Relaxed crystal structures

Cd2SeS (P3m1), relaxed in HSE06+D3:
{"group": "P3m1", "cell": {"a": 4.194, "c": 6.852}, "sites": [["Cd", "1a", 0, 0, 0], ["Cd", "1b", "1/3", "2/3", 0.4784], ["Se", "1a", 0, 0, 0.6167], ["S", "1b", "1/3", "2/3", 0.1113]]}

In2TeSe (P-6m2), relaxed in HSE06+D3:
{"group": "P-6m2", "cell": {"a": 4.124, "c": 16.727}, "sites": [["In", "2g", 0, 0, 0.082], ["In", "2h", "1/3", "2/3", 0.4172], ["Te", "2i", "2/3", "1/3", 0.1687], ["Se", "2g", 0, 0, 0.3466]]}

Ga2GeSe (I-42d), relaxed in HSE06+D3:
{"group": "I-42d", "cell": {"a": 5.671, "c": 11.473}, "sites": [["Ga", "8d", 0.2304, 0.25, 0.125], ["Ge", "4a", 0, 0, 0], ["Se", "4b", 0, 0, 0.5]]}

Cd2SeS (I-42d), relaxed in HSE06+D3:
{"group": "I-42d", "cell": {"a": 5.931, "c": 11.847}, "sites": [["Cd", "8d", 0.2645, 0.25, 0.125], ["Se", "4a", 0, 0, 0], ["S", "4b", 0, 0, 0.5]]}
